Relaxed crystal structures

CeRh2Ir (P4/mmm), relaxed in PBE:
{"group": "P4/mmm", "cell": {"a": 4.075, "c": 4.053}, "sites": [["Ce", "1a", 0, 0, 0], ["Ir", "1c", 0.5, 0.5, 0], ["Rh", "2e", 0, 0.5, 0.5]]}

Rh3Ir (Pmma), relaxed in PBE:
{"group": "Pmma", "cell": {"a": 8.865, "b": 2.715, "c": 4.708}, "sites": [["Ir", "2a", 0, 0, 0], ["Rh", "2d", 0, 0.5, 0.5], ["Rh", "2e", 0.25, 0, 0.3326], ["Rh", "2f", 0.25, 0.5, 0.8329]]}

Rh3Ir (Pnnm), relaxed in PBE:
{"group": "Pnnm", "cell": {"a": 8.87, "b": 4.706, "c": 2.715}, "sites": [["Ir", "2a", 0, 0, 0], ["Rh", "2d", 0, 0.5, 0.5], ["Rh", "4g", 0.252, 0.333, 0]]}
